Relaxed structures: amorphous In50Zn35Ga15 oxide

A learned potential made each cell by melting and quenching, and DFT then relaxed it at 0 K.

A cell of the glass, with its volume free (Ga6In22O57Zn15), relaxed in r2SCAN+rVV10:
100
Lattice="10.8304 0 0 0 10.8304 0 0 0 10.8304" pbc="T T T"
O 8.575 0.537 0.136
In 8.588 7.786 0.146
O 8.44 3.528 0.311
Zn 2.574 8.729 0.33
O 3.672 10.421 0.452
O 6.888 9.066 0.82
O 6.017 1.467 0.911
O 10.209 6.398 0.879
In 9.865 1.976 0.977
O 3.288 2.263 1.087
O 9.804 9.193 1.109
O 5.022 4.607 1.196
O 4.566 7.397 1.154
O 7.396 6.488 1.374
O 0.929 1.122 1.518
Ga 4.405 0.853 1.723
In 8.901 5 1.768
O 1.866 5.769 1.764
Zn 8.147 10.246 1.812
O 1.674 8.753 2.009
In 6.265 3.167 2.075
Zn 1.756 2.793 2.164
O 10.513 3.611 2.29
Zn 0.286 10.247 2.301
In 3.786 5.869 2.495
In 6.093 8.047 2.582
In 0.511 7.131 2.683
O 9.436 0.551 2.767
O 4.521 10.338 3.057
O 7.76 4.025 3.176
O 5.05 2.066 3.374
In 2.912 9.166 3.668
O 7.133 9.598 3.657
O 4.309 7.623 3.797
O 2.012 3.368 3.936
O 9.882 7.947 3.888
O 4.657 4.895 4.178
O 1.208 10.327 4.162
O 6.769 6.792 4.293
In 10.825 3.537 4.381
In 5.865 0.366 4.485
Ga 9.146 0.621 4.559
Zn 6.853 4.884 4.606
O 1.714 7.546 4.569
O 7.621 1.57 4.772
In 3.835 3.078 4.854
In 8.105 8.165 5.017
O 10.435 1.731 5.334
Zn 4.937 6.604 5.273
O 10.804 5.261 5.422
In 0.223 8.962 5.407
Zn 1.451 0.948 5.502
O 3.324 1.13 5.484
O 9.164 9.928 5.717
Zn 1.611 6.248 5.956
O 6.704 4.105 6.303
O 5.874 0.725 6.539
O 8.647 6.932 6.713
In 7.458 2.211 6.771
O 6.755 8.797 6.93
O 4.055 3.325 6.997
O 5.188 6.24 7.093
O 0.594 7.803 7.143
O 0.787 10.651 7.074
O 1.106 2.962 7.169
Zn 10.707 4.537 7.208
O 3.619 9.662 7.398
In 4.059 1.026 7.452
O 2.38 5.492 7.492
O 9.215 3.32 7.588
Zn 8.284 9.822 7.588
Ga 5.45 4.358 7.675
Zn 6.933 6.919 7.662
In 10.504 1.539 7.823
Ga 9.879 7.235 8.019
Ga 5.33 9.271 7.973
O 8.459 0.799 8.089
Ga 2.483 3.675 8.154
In 1.781 9.15 8.246
Zn 3.681 6.561 8.539
O 6.649 3.051 8.74
O 10.319 5.632 8.893
O 3.184 1.979 9.04
O 9.259 8.69 9.067
O 5.646 10.694 9.139
In 8.419 4.321 9.209
O 4.703 4.944 9.339
O 5.137 7.922 9.288
O 7.531 6.222 9.442
O 2.255 7.438 9.698
In 7.013 1.252 9.846
O 0.035 1.576 9.872
O 2.037 4.12 9.976
O 1.244 9.949 10.044
Zn 10.132 10.266 10.253
In 2.043 1.031 10.516
In 1.083 5.839 10.492
Zn 3.856 3.655 10.649
In 5.775 6.217 10.706
Zn 5.249 9.433 10.693

A cell of the glass, with its volume free (Ga7In21O57Zn15), relaxed in r2SCAN+rVV10:
100
Lattice="10.9055 0 0 0 10.9055 0 0 0 10.9055" pbc="T T T"
In 10.27 0.263 0.318
O 10.25 6.741 0.278
Zn 6.418 10.303 0.27
In 3.034 0.232 0.461
Ga 8.564 4.781 0.746
Zn 8.062 2.068 0.774
O 4.306 4.698 0.784
O 7.676 6.376 0.824
O 10.305 9.23 0.832
O 2.247 6.989 0.864
Ga 8.901 7.948 0.938
O 4.137 1.915 0.956
O 1.139 0.908 1.13
O 7.081 3.658 1.137
O 5.395 7.518 1.156
In 0.609 5.446 1.522
Zn 5.807 5.561 1.692
Zn 3.541 7.879 1.947
O 8.951 0.939 2.002
O 3.558 9.841 2.021
Zn 3.396 3.447 2.083
O 9.604 4.586 2.218
O 6.442 10.263 2.193
O 1.502 3.803 2.477
O 8.434 8.123 2.779
In 1.058 1.891 2.893
In 6.301 8.18 2.945
Ga 7.688 0.357 3.191
O 0.677 6.626 3.241
In 4.516 0.081 3.467
O 6.589 5.465 3.488
O 3.145 1.73 3.551
O 4.399 7.121 3.645
Zn 8.355 4.648 3.703
O 3.554 4.595 3.876
In 9.952 7.514 4.063
O 6.286 1.18 4.27
Zn 1.852 5.57 4.303
O 0.251 0.846 4.415
Ga 5.085 5.375 4.563
O 5.573 9.288 4.616
O 8.543 10.63 4.714
O 8.721 3.078 4.883
O 2.854 10.065 4.866
Ga 0.98 10.233 5.049
In 3.149 2.969 5.225
O 9.018 6.007 5.185
Zn 9.485 1.275 5.349
O 0.067 8.69 5.389
O 1.271 4.05 5.542
In 3.994 8.043 5.489
Zn 6.889 2.723 5.76
O 5.117 3.688 5.778
O 2.274 6.763 5.921
In 6.813 10.459 5.897
In 10.086 4.059 6.177
O 5.416 6.41 6.176
In 7.534 6.646 6.559
Ga 3.159 10.778 6.63
O 2.797 1.677 6.779
O 7.585 8.776 6.903
O 4.999 10.817 6.895
O 7.399 4.454 6.97
O 1.158 10.456 6.976
O 10.072 2.012 7.112
Zn 1.77 5.278 7.163
In 1.159 8.114 7.212
O 3.227 8.955 7.239
O 7.307 1.288 7.263
O 10.803 5.289 7.634
In 5.199 4.649 7.697
Ga 0.318 0.811 8.015
O 3.161 4.591 8.262
Zn 2.813 2.644 8.502
In 5.663 0.813 8.593
O 8.061 6.741 8.631
In 8.731 8.957 8.61
Zn 8.644 1.52 8.673
Zn 7.987 4.539 8.738
O 10.565 8.076 8.667
O 4.734 2.612 8.831
O 9.801 10.773 8.933
O 2.016 7.205 9.019
O 1.257 1.833 9.209
Zn 10.132 6.169 9.208
O 4.672 6.925 9.24
In 3.658 8.701 9.242
O 6.229 4.772 9.553
O 9.337 4.482 9.998
O 4.833 10.295 9.987
Zn 0.145 3.234 10.056
In 6.482 6.98 10.137
O 2.071 9.828 10.072
In 3.044 5.687 10.19
O 6.893 1.209 10.292
O 9.555 2.018 10.385
O 7.707 8.856 10.514
O 1.278 4.616 10.603
In 0.871 8.187 10.611
In 5.456 3.113 10.755

A cell of the glass, with its volume free (Ga6In22O57Zn15), relaxed in r2SCAN+rVV10:
100
Lattice="10.7458 0 0 0 10.7458 0 0 0 10.7458" pbc="T T T"
In 9.649 0.452 0.138
Ga 1.481 2.618 0.139
In 9.66 4.285 0.078
O 7.584 4.32 0.157
O 7.689 1.055 0.266
O 5.641 9.793 0.384
Zn 7.194 6.134 0.493
O 1.312 4.411 0.689
O 9.198 6.374 0.73
O 4.427 4.435 0.773
Zn 4.528 8.276 0.973
O 3.017 9.86 1.066
O 5.202 1.762 1.208
O 2.427 1.699 1.421
O 3.173 6.891 1.658
O 6.061 7.111 1.658
In 6.62 0.253 1.919
In 9.529 8.051 1.88
O 0.75 8.708 1.868
O 10.216 0.511 2.218
Zn 3.889 2.7 2.335
O 9.638 4.018 2.258
In 1.492 0.077 2.424
In 4.827 5.572 2.577
O 8.122 9.392 2.594
In 1.141 4.366 2.798
Zn 1.821 7.43 2.942
O 6.535 4.295 3.089
O 5.387 9.802 3.231
O 3.263 4.35 3.308
Ga 8.291 4.882 3.273
In 9.593 2.237 3.43
O 7.695 1.228 3.501
O 8.497 6.729 3.457
In 6.669 8.135 3.5
O 0.906 2.538 3.698
O 0.54 6.102 3.706
O 4.577 1.966 4.09
Zn 4.184 0.055 4.34
O 2.147 0.046 4.373
O 5.436 6.679 4.367
In 8.934 10.238 4.382
In 6.587 2.646 4.586
O 2.592 7.49 4.74
O 10.571 8.879 4.72
O 8.635 3.795 4.814
Zn 3.844 3.496 5.102
O 9.823 1.096 5.313
Zn 1.775 5.768 5.308
In 9.601 7.148 5.262
O 7.732 8.778 5.317
Zn 4.344 7.799 5.497
In 1.237 1.796 5.609
In 1.715 9.157 5.732
O 2.282 4.053 5.933
Zn 6.314 5.75 5.854
O 5.583 4.014 5.958
O 4.024 9.65 6.027
O 6.319 1.518 6.428
O 0.194 6.033 6.523
O 8.088 6.209 6.484
O 2.954 1.541 6.945
In 9.454 4.503 7.021
Zn 9.245 1.736 7.088
O 0.863 10.61 7.072
O 0.187 2.858 7.17
O 5.347 7.228 7.152
In 4.883 0.322 7.327
In 7.31 8.194 7.284
O 2.049 7.925 7.467
Ga 6.196 3.1 7.556
O 9.498 8.341 7.74
O 8.051 3.143 7.757
Zn 2.17 3.425 7.81
Ga 1.159 6.393 8.138
Zn 3.795 8.288 8.222
Ga 10.293 9.914 8.198
O 6.454 9.806 8.292
Ga 2.039 0.583 8.378
O 9.081 0.48 8.551
O 2.371 5.118 8.688
O 5.502 4.313 8.785
O 10.038 5.271 8.939
Zn 5.504 6.179 8.865
O 3.487 10.21 8.879
O 5.526 1.671 9.035
Zn 7.245 0.724 9.119
O 7.223 7.185 9.395
O 2.489 2.073 9.455
In 9.43 7.198 9.543
O 0.705 10.374 9.686
O 0.877 7.166 9.875
O 4.135 7.289 9.872
Zn 7.043 9.019 10.149
In 4.115 0.546 10.639
O 10.452 2.363 10.579
In 5.912 3.236 10.593
In 2.928 5.634 10.636
O 9.032 9.077 10.648
In 1.72 8.787 10.676

A cell of the glass, with its volume free (Ga7In21O57Zn15), relaxed in r2SCAN+rVV10:
100
Lattice="10.7614 0 0 0 10.7614 0 0 0 10.7614" pbc="T T T"
Zn 0.425 1.66 0.078
O 0.846 3.628 0.366
In 2.999 0.076 0.514
O 6.503 6.692 0.662
O 9.224 7.606 0.799
O 8.543 4.391 0.869
O 3.925 7.41 0.926
Ga 2.035 7.056 1.135
In 2.814 3.648 1.218
O 3.831 1.832 1.257
Ga 4.983 5.951 1.369
O 5.032 4.155 1.457
Ga 10.264 9.052 1.51
O 1.184 0.602 1.56
O 6.591 1.643 1.589
Zn 8.299 2.439 1.562
Zn 10.328 4.317 1.642
O 4.715 10.038 1.672
O 1.385 8.637 1.807
In 8.096 6.322 2.009
In 7.107 10.333 1.953
O 9.194 10.485 2.172
O 2.461 5.611 2.25
O 9.7 2.696 2.817
In 5.123 8.4 2.885
In 4.674 1.105 2.987
O 7.216 8.283 2.977
O 2.173 2.96 3.163
In 0.659 1.571 3.315
Zn 5.914 4.237 3.35
O 10.383 5.324 3.323
O 5.038 6.225 3.284
O 10.173 8.375 3.499
O 7.626 5.016 3.583
Zn 1.37 4.632 3.674
In 1.52 8.877 3.885
O 6.085 10.564 3.91
Zn 9.517 10.165 4.096
O 3.542 8.463 4.21
O 5.298 2.701 4.251
O 0.658 10.622 4.517
O 3.333 0.671 4.639
In 9.002 3.759 4.579
In 3.433 6.3 4.653
In 10.136 6.776 4.864
Zn 7.446 8.846 4.959
Zn 6.658 1.136 5.325
O 10.561 2.395 5.32
O 2.455 4.541 5.287
O 1.437 7.181 5.26
In 3.536 2.694 5.428
O 8.34 10.668 5.467
In 4.267 9.883 5.79
O 5.832 8.45 5.917
O 7.708 2.704 6
O 8.753 7.779 6.043
O 9.781 5.098 6.098
Zn 1.482 0.353 6.233
O 4.025 6.498 6.657
O 5.467 0.499 6.77
In 0.626 3.692 6.777
In 9.236 1.346 6.863
O 2.162 2.058 6.943
O 2.561 9.446 7.001
O 4.625 3.36 7.129
Ga 5.712 7.183 7.211
Zn 6.528 3.649 7.293
O 10.65 10.573 7.313
In 2.06 7.267 7.377
Zn 9.331 9.084 7.404
O 6.716 5.685 7.484
Zn 8.629 6.187 7.474
O 1.656 5.074 7.906
O 10.023 2.815 8.151
In 3.759 4.836 8.213
O 8.177 0.077 8.304
O 0.358 7.979 8.308
Zn 3.245 1.886 8.617
In 6.114 10.575 8.612
O 8.525 7.868 8.793
O 5.595 8.387 8.815
In 1.162 9.899 8.862
O 9.685 5.483 9.097
O 3.318 6.622 9.13
O 6.829 3.091 9.194
O 4.654 0.848 9.613
O 1.795 0.984 9.641
In 8.766 3.655 9.617
Zn 0.827 4.902 9.628
Ga 10.055 7.268 9.795
O 3.615 3.554 9.885
Ga 4.107 8.043 9.891
O 2.744 9.2 10.056
Ga 8.84 10.756 10.053
Zn 7.243 7.983 10.198
O 10.335 9.706 10.395
O 7.238 9.95 10.636
O 9.226 1.715 10.663
In 5.456 2.542 10.692
O 0.817 6.519 10.697

A cell of the glass, with its volume free (Ga6In22O57Zn15), relaxed in r2SCAN+rVV10:
100
Lattice="10.8564 0 0 0 10.8564 0 0 0 10.8564" pbc="T T T"
O 7.876 4.268 0.046
O 0.651 2.002 0.15
Zn 9.645 8.686 0.33
Zn 6.692 9.303 0.393
O 0.116 10.187 0.423
In 3.946 7.883 0.472
In 9.551 0.949 0.563
O 0.408 4.567 0.901
O 8.257 10.213 0.898
O 3.197 0.473 0.983
O 3.075 6.066 0.971
O 6.093 7.345 1.066
O 6.299 1.664 1.172
In 0.959 6.579 1.201
Zn 9.374 4.436 1.274
O 4.993 4.05 1.586
O 9.854 7.247 1.629
Ga 1.624 10.363 1.557
In 4.244 2.073 1.831
O 2.213 8.565 1.752
O 9.368 2.47 1.908
Zn 6.955 3.548 1.931
In 0.629 2.734 2.169
Zn 7.208 0.423 2.399
O 5.812 9.712 2.504
O 0.852 0.641 2.806
O 2.534 3.212 2.774
O 8.322 5.077 2.787
In 3.593 5.174 2.837
Ga 6.107 7.894 2.863
O 1.57 5.996 3.278
In 9.244 6.909 3.543
O 4.739 6.893 3.58
O 7.109 2.67 3.737
O 8.426 0.084 3.789
O 4.445 1.544 3.822
In 2.048 7.986 3.942
Zn 4.69 10.511 3.857
O 7.506 7.914 4.057
In 10.301 0.812 4.315
O 10.525 3.03 4.309
O 10.826 8.174 4.343
Zn 0.541 4.953 4.548
O 3.09 9.666 4.472
In 8.514 3.886 4.589
O 4.276 4.299 4.592
In 2.943 2.633 4.88
Zn 5.706 2.925 4.919
O 9.67 5.601 5.25
In 7.739 9.663 5.278
In 5.061 6.006 5.543
O 1.434 1.381 5.611
O 3.034 7.092 5.643
O 5.745 10.192 5.588
O 6.896 4.957 5.748
O 1.691 4.167 5.942
O 9.775 10.495 5.973
In 3.927 8.934 6.268
In 10.567 8.489 6.367
O 4.627 2.336 6.472
Zn 8.132 6.119 6.627
O 8.448 8.051 6.679
O 9.108 2.571 6.846
In 0.297 2.96 6.845
Zn 2.136 5.847 6.839
O 1.579 9.266 6.918
Ga 1.912 0.21 6.967
O 5.416 7.596 7.074
In 5.605 0.638 7.326
O 3.967 5.223 7.373
O 3.674 10.679 7.382
O 0.602 6.846 7.475
In 9.361 0.606 7.83
O 7.43 10.466 7.781
O 0.671 1.166 8.062
In 4.584 3.422 8.288
Ga 4.556 6.665 8.417
Ga 8.236 8.849 8.365
O 6.581 2.913 8.49
O 8.462 5.723 8.543
O 10.015 9.463 8.527
O 10.748 4.044 8.684
In 8.527 3.602 8.761
Zn 10.402 5.987 8.87
In 1.365 8.4 8.888
O 4.928 1.212 9.33
O 3.186 7.421 9.342
O 8.684 1.588 9.619
O 3.086 3.558 9.745
O 5.433 5.642 9.66
O 2.297 10.074 9.678
Zn 1.03 0.578 9.865
O 7.917 8.127 10
Zn 6.676 1.783 10.138
Zn 1.184 3.644 10.099
Ga 3.907 10.797 10.133
O 0.222 7.27 10.195
In 7.267 6.189 10.44
O 5.015 9.367 10.386
Zn 4.131 4.744 10.825

A cell of the glass, with its volume free (Ga7In21O57Zn15), relaxed in r2SCAN+rVV10:
100
Lattice="10.8099 0 0 0 10.8099 0 0 0 10.8099" pbc="T T T"
O 0.794 10.099 0.176
In 4.814 4.178 0.325
In 10.266 8.446 0.304
O 5.849 8.621 0.252
In 2.072 6.379 0.468
O 10.218 1.919 0.624
Zn 8.52 3.091 0.58
O 1.772 4.31 0.658
O 8.78 9.874 0.688
O 3.614 10.534 0.703
O 8.56 7.096 0.77
O 9.832 4.493 1.102
O 4.381 2.404 1.331
Zn 5.98 1.257 1.412
Zn 9.577 0.47 1.621
In 4.148 8.702 1.584
In 7.347 8.777 1.677
Zn 1.946 10.732 1.655
O 0.4 7.384 1.895
In 0.643 3.129 1.996
O 5.336 5.142 2.048
O 7.482 2.458 2.089
O 3.044 7.009 2.269
In 9.67 6.062 2.503
O 1.717 1.429 2.778
O 6.48 10.736 2.803
Zn 6.721 4.114 2.883
Zn 3.432 2.48 2.953
O 5.733 8.122 3.053
O 8.502 8.187 3.365
O 2.761 9.63 3.379
O 9.426 0.411 3.512
O 7.942 5.51 3.462
In 4.017 5.709 3.576
O 2.698 4.111 3.745
In 1.498 7.768 3.661
O 10.622 3.34 3.824
In 7.478 1.434 3.953
Ga 6.989 7.008 4.012
Zn 5.152 9.956 4.035
O 4.16 1.103 4.196
Ga 9.347 9.52 4.312
O 0.062 6.088 4.413
O 6.227 3.058 4.543
Ga 2.459 0.295 4.58
O 0.255 8.999 4.719
Ga 10.325 1.905 4.927
O 5.617 5.86 4.856
O 2.828 6.915 5.038
In 1.251 4.466 5.264
O 0.861 0.713 5.467
O 8.609 1.771 5.638
Zn 9.417 6.238 5.733
O 7.515 7.195 5.8
O 5.282 9.21 5.796
In 4.699 2.35 5.881
Zn 6.904 4.504 5.856
Zn 5.414 7.308 6.14
O 8.814 9.795 6.062
O 0.106 3.078 6.394
O 3.157 0.381 6.47
O 2.887 3.254 6.549
O 8.657 4.688 6.546
Ga 2.559 7.193 6.829
In 0.169 9.495 6.754
O 5.904 1.052 7.135
Ga 4.713 10.389 7.094
O 5.572 3.915 7.193
O 9.975 7.588 7.216
O 1.66 5.602 7.279
In 8.435 0.625 7.407
In 1.564 1.736 7.405
O 4.223 6.714 7.526
In 7.992 8.252 7.48
O 1.909 8.71 7.625
Ga 9.627 3.585 7.742
O 10.558 0.271 8.033
In 3.669 4.593 8.037
Zn 0.17 6.377 8.311
O 8.362 2.397 8.505
O 7.688 9.909 8.594
O 4.583 9.515 8.706
In 6.298 2.613 8.765
O 6.882 6.965 8.787
O 0.347 2.855 8.896
O 9.692 5.05 9.036
O 2.286 0.889 9.25
O 4.274 3.041 9.384
In 4.923 7.444 9.436
In 2.481 9.654 9.533
Zn 0.239 1.034 9.843
Zn 6.242 10.115 9.801
O 3.88 5.634 9.973
O 0.589 7.137 9.989
In 8.035 5.797 10.051
Zn 0.227 4.198 10.245
O 5.997 1.111 10.29
Zn 3.84 1.391 10.409
O 6.956 4.043 10.439
O 3.181 8.03 10.582
